Relaxed structures: CuOs on amorphous Al2O3

The learned potential PET-MAD made the oxide and the electrode by melting and quenching. DFT then relaxed the atoms toward forces of 0.1 eV/Å.

A periodic stack of oxide and electrode (Al58Cu47O87Os47), relaxed in r2SCAN:
239
Lattice="10.5 0 0 0 10.5 0 0 0 27.3181" pbc="T T T"
Al 9.963 3.097 0.37
O 1.984 5.728 0.497
O 6.998 5.436 0.611
Al 0.335 6.118 0.634
O 1.257 3 1.025
O 4.348 1.46 1.138
O 9.155 1.676 1.218
O 4.184 4.367 1.161
O 6.604 2.958 1.329
O 9.914 4.717 1.284
O 2.588 9.354 1.299
Al 4.985 10.173 1.409
O 6.774 10.485 1.382
Al 10.027 0.127 1.527
Al 7.349 8.774 1.672
Al 7.484 1.521 1.789
O 0.336 7.467 1.848
Al 4.935 2.935 1.946
Al 2.888 5.325 1.909
O 5.564 8.415 1.891
O 0.946 0.809 2.244
O 9.028 9.386 2.339
Al 7.022 5.672 2.369
Al 1.893 8.13 2.354
O 3.156 6.961 2.63
O 7.859 7.232 2.566
Al 2.524 0.148 2.807
Al 1.393 2.65 2.757
Al 9.619 4.508 3.02
Al 9.491 7.694 3.1
O 4.301 10.341 3.114
O 7.901 4.37 3.2
Al 4.788 7.462 3.168
O 2.154 4.435 3.279
O 5.533 5.869 3.297
O 7.418 1.6 3.521
O 2.646 1.766 3.636
O 10.387 3.061 3.648
O 5.352 3.239 3.638
O 1.672 9.278 3.707
O 9.91 6.004 3.779
Al 7.124 3.248 4.361
Al 4.913 4.631 4.719
O 4.825 8.347 4.708
O 9.966 8.161 4.805
Al 4.928 10.12 4.769
O 9.746 0.454 4.862
Al 7.975 0.794 4.997
Al 0.436 9.6 5.001
Al 2.346 4.898 5.082
Al 10.138 2.208 5.231
O 3.767 5.986 5.216
Al 2.89 1.998 5.379
O 8.4 2.512 5.543
O 3.535 3.617 5.516
Al 10.026 6.47 5.48
O 6.53 10.445 5.454
O 6.458 4.455 5.56
O 3.713 0.455 5.809
O 1.231 2.38 5.911
O 0.988 5.587 5.916
Al 4.452 7.341 6.146
O 1.283 9.909 6.444
O 8.696 6.173 6.518
Al 7.085 5.523 6.894
O 5.92 6.843 6.906
O 3.418 8.295 7.15
Al 2.887 9.982 7.216
Cu 6.383 10.157 7.494
Cu 0.302 0.509 7.726
Cu 0.631 5.075 7.808
Cu 1.424 2.776 7.946
Cu 8.593 3.831 8.202
Cu 8.622 10.356 8.468
Cu 9.481 6.661 8.581
Cu 6.252 7.782 8.67
Cu 6.218 3.872 8.774
Cu 7.114 1.677 8.869
Cu 3.706 2.953 9.026
Cu 3.122 7.479 8.957
Cu 4.692 0.693 9.075
Cu 2.224 0.764 9.241
Os 9.889 1.998 9.442
Cu 2.401 5.183 9.46
Cu 4.964 5.706 9.609
Cu 7.533 5.737 9.637
Cu 0.067 9.554 9.654
Cu 6.679 9.868 9.869
Os 10.217 4.64 10.034
Cu 8.513 8.35 9.961
Cu 4.559 8.957 10.129
Cu 0.9 7.196 10.214
Os 1.57 3.028 10.49
Cu 8.012 3.45 10.596
Os 5.577 2.455 10.821
Cu 2.25 9.239 10.75
Os 8.366 0.847 11.018
Cu 6.162 7.342 11.17
Os 0.674 0.784 11.428
Os 3.754 3.999 11.381
Os 3.435 6.608 11.386
Os 3.526 0.948 11.498
Os 9.205 6.544 11.518
Cu 6.321 4.903 11.712
Os 1.166 5.316 12.037
Os 5.991 0.294 12.228
Cu 9.97 2.821 12.234
Os 10.294 9.029 12.232
Os 7.717 9.011 12.319
Cu 4.169 9.04 12.465
Os 7.187 2.428 12.872
Os 2.089 2.484 12.921
Os 1.898 7.8 12.887
Cu 8.633 4.555 12.985
Os 9 0.594 13.518
Os 4.901 6.699 13.451
Os 7.454 6.727 13.546
Os 2.047 10.353 13.465
Os 4.649 2.21 13.659
Os 3.456 4.611 13.792
Os 10.302 6.758 13.988
Cu 0.325 4.238 14.286
Os 6.072 4.41 14.251
Os 6.117 8.793 14.462
Os 8.811 8.749 14.581
Os 0.429 1.72 14.746
Os 6.54 0.821 14.774
Os 3.479 8.611 14.853
Os 2.236 6.404 14.976
Os 8.547 2.807 15.063
Cu 0.801 8.822 15.229
Os 8.481 5.265 15.45
Os 2.538 3.132 15.555
Os 2.576 0.507 15.801
Os 6.297 6.535 15.925
Os 9.058 0.367 16.131
Cu 4.416 4.707 16.193
Os 4.671 1.855 16.277
Os 0.086 6.268 16.495
Os 7.363 9.005 16.744
Os 0.43 3.466 16.755
Os 6.696 3.571 16.761
Os 4.853 9.849 16.784
Cu 3.806 7.138 16.94
Os 0.653 1.019 17.297
Os 6.909 1.11 17.32
Cu 2.236 5.238 17.334
Cu 2.077 8.933 17.311
Cu 10.089 8.773 17.439
Os 8.324 6.825 17.5
Cu 8.828 2.632 18.054
Cu 2.917 3.052 18.101
Cu 5.9 7.434 18.308
Cu 3.062 0.583 18.367
Cu 4.611 5.307 18.438
Cu 9.728 4.887 18.484
Cu 8.923 0.122 18.611
Os 7.141 5.048 18.597
Cu 1.042 7.035 18.66
Cu 3.966 8.822 18.849
Cu 6.241 9.864 18.96
Cu 0.882 10.146 19.312
O 2.623 3.351 20.039
Al 1.706 1.948 20.617
Al 8.712 3.942 20.568
O 3.65 8.207 20.631
O 7.05 4.671 20.659
Al 2.441 4.814 20.941
O 6.814 9.784 20.905
O 8.328 2.228 21.039
O 9.352 7.798 20.973
O 0.267 2.94 21.128
O 1.504 6.436 21.056
Al 5.159 8.899 21.181
O 0.621 0.477 21.325
O 6.192 7.376 21.333
Al 7.773 8.283 21.343
Al 5.777 5.63 21.368
O 4.053 5.292 21.485
Al 7.198 0.958 21.567
O 9.59 5.037 21.811
Al 10.329 6.658 21.793
Al 9.779 1.548 21.895
Al 2.711 7.542 21.899
O 2.765 1.405 22.213
O 5.81 1.608 22.256
O 8.617 0.265 22.523
O 1.731 8.795 22.648
O 4.618 9.625 22.642
Al 1.702 0.058 22.663
O 1.899 4.399 22.659
Al 0.191 3.946 22.777
Al 4.305 1.759 23.052
O 7.744 8.262 23.136
O 6.207 5.51 23.193
O 10.157 2.384 23.43
Al 3.385 4.969 23.443
O 3.338 6.815 23.373
O 4.471 3.492 23.573
O 0.06 7.008 23.614
Al 6.653 7.098 23.869
Al 8.416 9.737 23.931
Al 6.094 3.98 24.133
O 7.495 2.901 24.239
Al 0.918 8.535 24.249
Al 5.192 9.766 24.245
O 0.923 10.407 24.268
O 9.944 4.588 24.458
O 6.852 10.262 24.604
O 4.389 0.844 24.66
O 5.328 8.006 24.666
Al 9.31 2.958 24.917
Al 9.517 6.212 24.886
O 9.59 8.87 24.963
Al 7.256 1.373 25.142
O 3.251 5.323 25.207
O 7.702 6.51 25.22
Al 3.751 7.09 25.172
O 8.969 0.993 25.272
O 2.373 8.346 25.574
Al 0.172 0.561 25.769
O 5.818 4.38 25.863
O 0.315 2.433 26.132
O 6.268 1.9 26.435
O 3.515 2.9 26.382
Al 4.569 1.383 26.468
O 10.059 6.834 26.53
O 1.918 0.6 26.579
O 8.61 3.489 26.578
Al 4.154 4.722 26.601
Al 9.273 8.467 26.645
O 4.796 6.591 26.678
Al 6.605 6.708 26.742
Al 1.96 2.341 26.877
Al 2.766 9.583 26.852
O 4.479 10.047 26.916
Al 6.938 3.708 27.075
O 10.167 9.906 27.215
O 7.649 8.17 27.298

A periodic stack of oxide and electrode (Al58Cu47O87Os47), relaxed in r2SCAN:
239
Lattice="10.5 0 0 0 10.5 0 0 0 27.8281" pbc="T T T"
Al 2.87 6.385 0.159
O 6.274 3.867 0.305
Al 0.423 0.969 0.424
O 9.016 4.817 0.359
Al 5.863 2.181 0.532
O 3.526 4.64 0.496
O 6.286 6.334 0.516
O 4.1 1.805 0.627
Al 3.585 0.07 0.775
Al 2.896 3.08 0.914
O 1.114 6.409 0.92
O 1.77 10.313 0.857
Al 5.674 7.959 1.128
Al 1.125 8.323 1.063
Al 7.414 5.111 1.19
O 9.795 8.582 1.252
Al 10.167 5.607 1.467
O 3.996 7.198 1.48
O 4.997 9.794 1.541
O 10.242 1.599 1.918
O 6.394 1.669 2.124
O 8.727 6.44 2.206
O 2.433 2.822 2.614
O 6.662 8.116 2.611
O 8.189 10.143 2.63
Al 6.384 10.398 2.614
O 0.321 4.518 2.665
O 1.814 8.203 2.739
Al 8.538 8.326 2.662
O 7.421 4.427 2.831
Al 0.655 2.807 2.87
Al 3.259 7.05 3.111
Al 9.354 0.847 3.446
Al 6.728 2.903 3.396
O 2.778 5.427 3.595
Al 8.163 5.833 3.9
O 5.094 3.288 4.044
Al 3.216 3.66 4.094
O 8.026 1.939 4.189
Al 1.014 8.704 4.244
O 5.829 10.001 4.204
O 0.1 1.974 4.274
Al 0.914 5.337 4.296
O 8.647 7.705 4.318
O 10.245 9.951 4.349
Al 6.096 8.028 4.388
O 4.27 7.744 4.455
O 6.557 6.263 4.719
O 9.608 5.219 4.757
O 1.037 7.043 4.948
O 1.632 3.878 5.088
O 2.272 9.553 5.136
O 3.448 2.076 5.435
Al 0.671 2.572 5.833
Al 5.042 2.791 5.823
Al 3.494 8.477 5.897
Al 6.024 10.309 5.938
Al 2.838 0.54 6.013
Al 8.12 2.224 6.027
O 7.527 3.984 6.028
O 6.835 8.706 5.997
Al 8.434 7.928 6.091
O 6.285 1.566 6.174
Al 10.254 10.298 6.22
O 4.925 4.414 6.448
Al 6.443 5.391 6.354
O 4.301 10.007 6.446
O 1.153 0.954 6.484
Al 9.22 4.819 6.481
O 8.75 0.594 6.571
O 9.7 3.084 6.579
O 10.088 8.523 6.6
O 8.125 6.316 6.783
Al 0.862 7.141 6.817
O 2.553 7.611 7.06
O 0.176 5.585 7.265
Cu 4.752 4.137 8.394
Cu 5.288 0.57 8.608
Cu 7.603 6.748 8.684
Cu 8.903 0.496 8.768
Cu 7.225 2.297 8.844
Cu 5.094 6.569 8.787
Cu 2.584 8.296 8.919
Cu 2.982 1.541 9.265
Os 0.103 4.945 9.427
Cu 0.685 10.164 9.36
Cu 0.489 2.246 9.5
Cu 2.491 3.933 9.512
Cu 0.198 7.636 9.506
Cu 6.961 4.532 9.691
Os 5.991 8.835 9.799
Os 8.408 8.783 10.186
Os 5.227 2.494 10.264
Cu 8.83 2.854 10.545
Os 6.974 0.575 10.746
Os 4.485 4.98 10.833
Os 4.185 10.348 10.778
Os 9.091 5.987 10.948
Os 1.937 6.175 10.854
Os 6.591 6.672 10.942
Os 4.05 7.638 10.957
Os 9.586 0.378 11.219
Os 1.868 8.927 11.201
Cu 1.647 0.976 11.373
Cu 3.198 2.773 11.529
Os 0.766 3.825 11.607
Os 10.127 8.113 11.963
Os 6.385 3.815 12.236
Os 5.205 1.297 12.614
Os 5.601 8.98 12.571
Os 8.132 9.416 12.803
Os 7.892 1.627 12.923
Os 8.916 4.101 12.852
Os 2.774 4.872 12.946
Os 5.052 6.308 13
Os 10.46 1.994 13.131
Os 0.323 5.925 13.063
Os 7.622 6.711 13.197
Os 2.534 7.425 13.176
Cu 0.737 10.05 13.211
Os 3.345 10.108 13.287
Cu 2.509 2.344 13.657
Os 4.766 3.745 14.274
Os 9.56 8 14.505
Os 7.226 3.457 14.673
Os 4.405 8.23 14.831
Os 9.308 0.041 14.86
Cu 1.058 4.065 14.854
Os 4.329 1.183 15.043
Os 6.955 8.579 15.007
Os 9.065 5.334 15.058
Cu 1.783 9.136 15.104
Os 3.547 5.819 15.23
Os 6.927 1.022 15.302
Os 1.016 1.245 15.293
Os 6.286 5.875 15.289
Cu 1 6.701 15.509
Cu 9.435 2.723 15.749
Cu 3.224 3.118 16.062
Os 5.202 9.914 16.481
Cu 5.643 2.711 16.85
Os 10.354 8.823 16.836
Cu 8.121 7.071 16.859
Cu 2.789 7.906 16.941
Os 7.966 9.833 16.965
Os 10.262 4.888 17.137
Os 1.14 2.793 17.244
Cu 7.596 4.406 17.189
Os 2.263 5.232 17.214
Cu 5.297 7.388 17.166
Cu 1.998 10.232 17.249
Cu 4.891 4.937 17.389
Cu 10.11 0.769 17.577
Cu 7.879 1.928 17.558
Cu 3.779 1.217 17.69
Os 0.701 6.982 18.3
Cu 6.056 0.743 18.531
Cu 3.391 3.375 18.583
Cu 6.595 6.018 18.749
Cu 4.173 9.33 18.667
Cu 9.553 3.075 18.81
Cu 3.508 6.626 18.845
Cu 6.593 8.702 18.771
Cu 8.965 8.158 18.871
Cu 1.689 1.406 19.118
Cu 8.951 5.674 19.053
Cu 6.194 3.476 19.173
Cu 0.594 9.475 19.181
Cu 8.362 0.052 19.34
Cu 1.179 4.482 19.384
O 3.674 8.997 20.572
O 1.237 0.304 20.745
O 10.441 2.973 20.886
Al 0.705 7.029 20.851
O 6.53 7.443 20.963
O 9.15 0.018 21.177
Al 6.071 5.356 21.223
Al 10.34 1.296 21.321
O 5.947 3.582 21.298
O 1.579 5.48 21.348
Al 4.92 8.042 21.369
O 4.436 6.192 21.488
Al 2.325 9.643 21.476
O 9.566 7.496 21.702
Al 0.718 4.028 22.05
Al 7.825 7.222 22.113
O 1.702 8.053 22.085
Al 3.25 5.076 22.294
Al 9.398 9.203 22.269
O 2.33 3.488 22.578
O 6.979 1.089 22.673
O 5.207 9.271 22.653
Al 5.861 2.617 22.813
O 7.106 5.781 22.829
O 2.473 0.017 23.041
O 10.13 1.564 23.142
O 7.871 8.737 23.067
O 10.248 4.754 23.232
O 4.563 4.117 23.431
Al 6.735 10.019 23.513
O 4.497 1.547 23.586
Al 8.37 1.752 23.632
O 10.43 9.572 23.617
Al 2.168 7.555 23.734
O 3.027 6.05 23.813
Al 4.139 10.187 23.774
Al 3.25 2.772 23.93
O 7.32 3.201 23.874
Al 0.989 0.523 24.04
Al 7.214 4.884 24.387
O 3.212 8.702 24.626
Al 10.364 5.614 24.662
O 0.671 7.203 24.667
O 1.764 1.942 24.789
O 8.148 0.478 24.862
O 5.637 9.999 24.931
Al 4.131 5.194 24.973
Al 10.406 8.751 25.179
O 8.673 5.375 25.315
O 3.207 3.746 25.532
O 5.869 5.053 25.572
O 1.13 9.991 25.706
Al 1.617 3.177 26.037
O 0.505 4.567 26.02
Al 2.639 9.176 26.213
O 9.065 2.652 26.305
O 9.23 8.27 26.28
Al 8.271 1.18 26.445
O 3.949 6.227 26.539
Al 9.309 4.287 26.562
Al 5.804 10.058 26.646
O 4.02 10.016 26.968
O 6.584 1.119 27.133
Al 5.263 5.21 27.335
O 2.167 8.046 27.44
O 9.386 0.27 27.519
O 1.475 2.454 27.709
O 6.854 8.974 27.697
Al 8.73 9.082 27.674

A periodic stack of oxide and electrode (Al58Cu47O87Os47), relaxed in r2SCAN:
239
Lattice="10.5 0 0 0 10.5 0 0 0 27.8115" pbc="T T T"
O 4.255 5.557 0.049
O 6.339 0.28 0.052
O 4.564 2.587 0.112
O 10.354 7.559 0.117
Al 6.071 9.089 0.145
O 6.862 3.573 0.448
Al 5.21 4.156 0.531
O 7.734 8.431 0.642
O 0.623 1.883 0.73
Al 0.882 3.662 0.939
Al 6.108 1.7 0.982
Al 2.816 5.592 1.211
O 4.701 8.889 1.193
O 0.678 9.747 1.196
Al 8.178 3.56 1.653
O 2.432 3.895 1.835
O 1.55 6.701 1.809
O 7.805 1.817 1.877
O 9.907 4.107 1.877
Al 0.402 8.038 1.875
Al 1.033 0.736 2.083
O 4.986 4.193 2.313
Al 7.864 7.89 2.321
O 5.058 1.571 2.525
O 6.311 7.079 2.612
O 9.411 7.105 2.595
Al 4.751 7.937 2.6
O 2.614 1.129 2.74
Al 3.607 2.882 2.744
O 3.729 6.514 2.702
O 7.746 4.856 2.766
Al 8.425 0.648 2.999
Al 6.082 5.352 3.075
O 10.202 0.766 3.241
O 7.866 9.44 3.235
Al 9.603 5.364 3.329
Al 4.112 0.33 3.375
Al 2.117 6.753 3.539
O 1.186 8.344 3.68
O 4.534 9.126 3.942
O 0.748 5.674 4.127
O 3.111 3.328 4.48
O 8.199 1.276 4.608
O 5.922 5.394 4.804
O 4.083 0.924 5.033
O 9 4.735 4.989
Al 7.936 9.005 5.04
Al 10.072 0.894 5.06
O 2.905 6.414 5.198
O 7.92 7.314 5.152
Al 0.595 8.886 5.28
O 1.242 0.041 5.531
O 0.061 2.549 5.5
Al 7.572 5.683 5.542
O 9.499 9.675 5.458
Al 1.684 3.205 5.711
Al 4.209 2.652 5.773
Al 4.503 5.939 5.809
Al 1.249 6.063 5.828
Al 4.973 9.077 5.798
O 6.596 9.939 5.819
Al 7.154 1.175 6.021
Al 2.788 0.453 6.218
O 5.875 2.349 6.285
Al 9.153 3.488 6.362
O 5.223 7.432 6.383
O 0.676 7.58 6.437
O 2.711 2.146 6.726
O 4.474 4.364 6.687
O 1.278 4.589 6.689
O 3.67 9.614 6.845
O 7.531 4.526 6.918
O 8.445 1.92 6.973
Al 6.036 3.715 7.52
Cu 6.029 7.467 8.247
Cu 0.317 4.186 8.421
Cu 0.38 7.801 8.436
Cu 10.026 10.202 8.381
Cu 3.843 4.391 8.761
Cu 3.837 9.45 8.814
Cu 8.064 1.655 8.911
Cu 8.41 4.562 8.871
Cu 7.771 9.37 8.911
Cu 0.985 1.778 9.127
Cu 5.778 0.45 9.29
Cu 1.958 5.85 9.362
Cu 5.66 2.905 9.739
Cu 5.93 5.367 9.663
Cu 1.573 10.021 9.815
Cu 3.434 1.414 9.927
Os 7.874 6.983 9.91
Cu 3.983 7.2 9.872
Cu 2.007 3.634 10.285
Cu 5.779 8.676 10.385
Os 10.152 6.03 10.461
Os 9.806 8.704 10.537
Os 9.771 0.686 10.674
Os 9.998 3.291 10.66
Cu 1.725 7.787 10.692
Cu 3.816 5.142 11.005
Cu 7.444 10.276 11.114
Cu 3.652 9.707 11.19
Os 7.712 2.232 11.329
Os 7.952 4.823 11.312
Cu 1.623 1.222 11.668
Os 5.352 1.217 11.672
Cu 3.527 2.901 12.007
Cu 5.71 6.577 11.987
Cu 1.782 5.727 12.094
Os 7.814 8.023 12.135
Os 5.751 3.991 12.164
Cu 3.538 7.577 12.53
Cu 1.495 9.391 12.459
Os 10.349 7.311 12.73
Cu 1.449 3.345 12.808
Os 9.967 4.806 12.772
Os 9.736 1.897 12.948
Os 5.679 9.299 12.908
Os 9.457 9.808 13.021
Os 3.551 0.679 13.414
Os 7.286 0.813 13.595
Os 7.804 3.449 13.632
Os 3.745 5.046 13.632
Os 8.007 6.148 13.746
Os 5.151 2.459 14.071
Os 1.162 0.667 14.547
Os 2.067 6.769 14.526
Os 5.264 7.435 14.745
Os 2.878 9.181 14.676
Cu 0.194 3.313 14.818
Os 5.957 4.888 14.846
Cu 2.695 2.925 14.889
Os 0.161 8.702 14.938
Os 7.666 8.87 14.857
Os 10.153 6.036 15.184
Os 5.487 10.326 15.283
Os 9.191 0.472 15.358
Os 7.011 2.024 15.835
Os 8.577 4.173 15.991
Cu 3.276 0.917 16.096
Os 3.022 5.171 16.191
Os 7.517 6.571 16.192
Cu 4.814 3.288 16.443
Os 3.527 7.736 16.624
Os 0.756 1.81 16.806
Os 1.587 9.535 16.903
Os 0.691 4.351 17.031
Os 1.153 7.018 17.05
Os 9.313 8.403 17.025
Os 6.001 8.428 17.115
Os 7.5 10.447 17.227
Os 5.239 5.751 17.342
Os 8.973 2.168 17.447
Cu 5.041 1.239 17.636
Cu 2.79 2.988 17.695
Os 9.377 5.948 17.841
Os 7.168 4.393 18.092
Cu 3.895 9.723 18.061
Cu 10.05 10.479 18.227
Cu 2.207 0.819 18.55
Cu 2.8 5.325 18.689
Cu 6.898 1.982 18.805
Cu 4.874 3.647 18.816
Cu 7.217 6.951 18.845
Cu 4.695 7.596 19.087
Cu 9.965 3.741 19.16
Cu 6.093 9.916 19.213
Cu 10.243 7.454 19.542
Al 7.558 4.098 20.572
O 2.236 5.276 20.733
O 9.109 3.348 20.896
O 3.985 7.849 20.875
O 1.124 7.973 20.91
O 5.592 10.439 21.001
Al 2.525 6.93 21.154
O 1.027 2.506 21.464
O 6.228 3.027 21.507
Al 4.343 9.398 21.626
O 2.769 10.348 21.552
O 10.423 0.198 21.683
Al 8.973 6.9 21.69
Al 1.189 9.499 21.717
Al 6.452 1.23 21.811
O 3.413 2.861 21.777
Al 1.942 3.969 21.819
O 7.733 5.579 21.772
Al 9.793 2.061 21.876
O 8.165 1.059 22.02
O 8.409 8.489 22.026
Al 2.341 1.468 22.102
Al 4.82 3.664 22.376
O 4.985 5.431 22.525
Al 8.934 10.036 22.48
O 2.637 6.875 22.968
Al 6.677 5.404 23.168
O 9.999 6.57 23.218
O 4.674 8.827 23.286
O 5.746 0.971 23.406
O 1.052 9.037 23.441
Al 4.409 6.953 23.531
O 9.935 2.688 23.616
O 1.873 4.103 23.643
Al 1.103 7.309 23.725
O 1.78 1.158 23.751
O 7.058 3.871 23.959
O 4.616 3.415 24.146
O 6.302 6.834 24.114
O 9.329 10.287 24.205
Al 5.932 2.263 24.646
Al 1.079 2.612 24.613
Al 8.593 3.266 24.63
Al 5.104 10.1 24.648
Al 0.615 10.432 24.575
Al 3.246 4.32 24.806
Al 9.598 6.207 24.968
O 3.883 6.013 25.121
O 6.823 9.605 25.212
O 7.625 1.896 25.344
O 0.771 6.685 25.374
Al 6.906 7.842 25.381
Al 8.229 0.242 25.54
O 9.242 4.629 25.47
O 4.79 1.172 25.592
O 4.089 9.027 25.743
O 0.31 1.454 25.758
O 8.593 7.498 25.784
O 2.546 3.055 25.854
O 1.063 9.53 26.057
Al 4.228 6.97 26.626
Al 3.56 1.794 26.689
Al 2.687 9.328 26.71
O 5.892 7.605 26.817
O 9.206 10.215 26.945
Al 1.12 6.672 27.111
Al 0.55 0.454 27.241
O 2.579 0.487 27.337
O 2.654 7.581 27.256
Al 9.065 8.485 27.262
O 1.423 5.044 27.709

A periodic stack of oxide and electrode (Al58Cu47O87Os47), relaxed in r2SCAN:
239
Lattice="10.5 0 0 0 10.5 0 0 0 28.2004" pbc="T T T"
O 1.624 1.556 0.013
Al 1.269 8.534 0.138
O 7.753 9.974 0.092
Al 3.489 1.642 0.242
O 7.004 2.092 0.161
O 4.431 3.146 0.429
Al 9.019 5.581 0.383
O 5.44 7.951 0.429
O 4.785 0.371 0.538
Al 1.765 5.883 0.616
Al 4.193 9.215 0.695
Al 6.53 0.527 0.788
O 8.363 3.98 0.792
O 8.01 6.833 0.889
Al 9.472 10.054 0.868
Al 6.143 3.575 0.98
O 0.099 5.395 1.143
O 9.701 1.301 1.161
O 1.992 7.455 1.472
O 0.826 9.793 1.45
Al 6.469 6.933 1.588
Al 1.05 1.071 1.692
O 5.6 5.285 1.725
Al 8.758 2.631 1.848
O 2.701 1.721 2.154
O 2.298 4.931 2.198
O 3.68 9.348 2.4
O 9.016 9.427 2.396
O 6.411 10.387 2.534
O 7.091 2.665 2.584
Al 4.016 5.221 2.622
Al 0.569 4.719 2.753
O 10.173 3.14 2.886
Al 2.663 7.991 2.964
O 6.69 7.769 3.167
O 4.001 6.858 3.317
Al 7.666 9.385 3.527
Al 10.443 9.444 3.485
Al 4.847 10.165 3.463
O 0.497 0.667 3.555
Al 3.363 2.483 3.601
O 4.312 3.994 3.833
O 4.729 1.36 3.959
Al 6.495 1.864 4.049
O 1.328 8.403 4.06
Al 0.33 2.226 4.324
O 0.101 5.347 4.271
Al 5.374 7.448 4.343
O 1.898 3.057 4.501
O 9.063 8.87 4.636
O 7.623 0.586 4.679
O 5.047 9.079 4.779
O 6.459 3.137 5.255
O 5.756 6.045 5.317
Al 5.134 4.337 5.556
O 2.379 6.246 5.598
Al 2.17 4.519 5.682
Al 1.414 7.657 5.743
O 9.883 2.17 5.792
Al 10.021 5.418 5.898
Al 8.645 0.921 6.126
O 10.271 7.137 6.346
Al 9.006 8.4 6.321
O 3.648 3.897 6.367
O 8.387 4.973 6.372
Al 7.384 3.49 6.744
O 0.703 4.302 6.702
Al 6.913 6.067 6.73
O 7.469 7.72 6.775
O 1.692 9.023 6.792
O 9.498 10.043 6.892
O 7.808 1.916 7.305
O 6.106 4.568 7.285
O 1.323 1.292 7.385
Al 0.307 2.733 7.538
Al 0.666 10.169 7.697
Cu 3.621 4.039 8.272
Cu 2.958 8.83 8.289
Cu 6.189 8.066 8.386
Cu 5.034 0.002 8.65
Cu 3.837 6.511 8.633
Cu 2.789 1.061 8.823
Cu 7.219 1.117 8.976
Cu 0.104 7.863 9.13
Cu 1.478 5.221 9.15
Cu 9.963 3.666 9.802
Cu 5.943 6.032 9.865
Cu 9.345 9.822 9.901
Cu 1.95 2.977 9.991
Cu 0.098 1.345 10.051
Os 4.786 2.601 10.068
Cu 1.452 9.741 10.094
Os 4.463 8.438 10.168
Cu 2.152 7.238 10.344
Os 8.072 7.619 10.269
Cu 7.305 3.103 10.429
Os 6.76 9.666 10.359
Os 3.565 4.875 10.615
Cu 10.229 6.037 10.616
Os 4.04 0.269 10.939
Cu 8.244 1.037 11.275
Cu 0.009 8.319 11.538
Cu 8.44 4.872 11.595
Cu 1.228 4.328 11.797
Os 1.834 1.109 11.908
Os 5.737 4.405 11.934
Cu 10.078 2.612 12.078
Os 6.731 6.894 12.143
Os 5.829 1.462 12.22
Os 4.149 6.864 12.19
Os 3.592 2.864 12.286
Os 2.552 9.017 12.39
Cu 8.198 9.088 12.408
Cu 10.034 0.077 12.521
Cu 1.365 6.539 12.535
Os 5.467 9.223 12.595
Cu 7.86 2.854 12.934
Cu 9.261 6.761 13.072
Cu 3.904 0.653 13.662
Os 3.234 4.932 13.668
Cu 7.619 0.517 13.883
Cu 1.401 3.053 13.889
Os 7.171 5.171 13.917
Cu 9.641 4.375 14.035
Os 0.487 8.45 14.117
Os 1.419 0.284 14.192
Os 5.482 3.196 14.179
Cu 9.713 1.878 14.421
Os 2.842 7.478 14.443
Os 5.576 7.251 14.5
Cu 8.169 8.489 14.728
Os 1.141 5.604 15.056
Os 5.541 9.776 15.098
Os 7.641 2.895 15.534
Os 3.428 2.887 15.594
Cu 9.029 6.375 15.581
Os 9.986 10.163 15.782
Os 4.013 5.608 15.954
Os 3.264 0.151 16.098
Os 1.076 1.869 16.255
Os 6.477 5.333 16.268
Os 7.614 10.402 16.401
Os 4.086 8.148 16.521
Os 1.271 8.341 16.609
Os 5.554 1.843 16.655
Os 9.627 4.14 16.855
Os 6.755 7.886 16.899
Os 1.911 4.313 17.166
Os 9.224 1.721 17.37
Os 0.354 6.292 17.509
Os 4.503 3.983 17.781
Cu 9.3 8.557 17.784
Os 5.303 10.124 17.797
Os 0.859 0.039 17.887
Os 7.345 3.479 17.948
Os 3.056 1.871 17.968
Os 8.307 6.045 18.059
Os 2.973 6.633 18.186
Os 2.978 9.338 18.479
Cu 5.754 5.954 18.666
Cu 7.254 1.012 18.757
Cu 0.68 2.605 18.87
Cu 7.309 9.067 19.048
Cu 0.887 8.177 19.199
Cu 5.237 2.066 19.315
Cu 4.981 8.059 19.298
Cu 9.484 0.159 19.549
Cu 2.664 4.327 19.558
Cu 2.088 0.645 20.094
O 8.884 5.863 20.201
Al 8.901 7.622 20.337
Cu 4.53 10.384 20.251
O 10.27 2.854 20.661
Al 9.921 4.572 20.798
O 1.075 5.16 20.928
O 10.456 8.23 20.905
O 8.838 0.558 21.427
O 3.536 4.166 21.471
Al 9.269 2.182 21.928
O 6.271 5.889 21.884
O 7.989 8.178 21.87
O 1.919 1.226 21.971
O 8.596 3.911 22.098
Al 2.727 2.754 22.237
Al 4.778 5.067 22.319
Al 2.073 5.455 22.307
Al 0.853 8.369 22.367
O 2.502 8.946 22.544
Al 8.623 9.725 22.521
Al 3.277 0.18 22.566
Al 6.774 7.33 22.816
Al 7.322 4.77 22.889
O 3.617 6.301 22.878
O 1.007 6.738 23.084
O 3.925 1.965 23.252
O 1.891 3.909 23.323
O 5.806 3.952 23.42
O 10.201 9.343 23.352
O 5.491 8.243 23.542
Al 3.67 8.021 23.599
O 9.282 1.927 23.74
O 7.415 10.149 23.741
O 7.604 6.183 23.985
O 3.961 10.094 24.158
Al 5.055 2.609 24.421
Al 5.743 9.936 24.461
O 9.835 4.872 24.627
Al 0.499 6.185 24.655
Al 8.021 1.07 24.871
O 6.199 1.355 24.93
Al 9.88 3.145 24.946
Al 2.32 3.829 25.039
Al 10.361 9.312 25.123
O 1.947 5.494 25.345
O 9.953 7.488 25.299
O 2.966 7.997 25.253
Al 8.516 6.329 25.532
O 1.032 2.687 25.597
O 4.012 3.599 25.577
O 1.285 10.174 25.717
O 8.919 10.191 25.749
O 8.543 2.55 25.982
Al 3.343 9.719 25.952
O 5.272 9.266 26.122
O 4.689 6.32 26.437
Al 2.847 6.6 26.426
O 7.467 7.639 26.366
O 3.37 1.016 26.548
Al 1.622 1.235 26.485
Al 5.719 7.686 26.809
O 8.723 5.188 26.878
Al 8.403 9.008 26.995
Al 4.522 4.503 27.156
Al 7.814 3.497 27.275
O 6.261 4.313 27.413
O 1.361 7.011 27.387
O 2.905 9.13 27.718
O 2.992 5.198 27.75
O 10.013 8.917 27.766
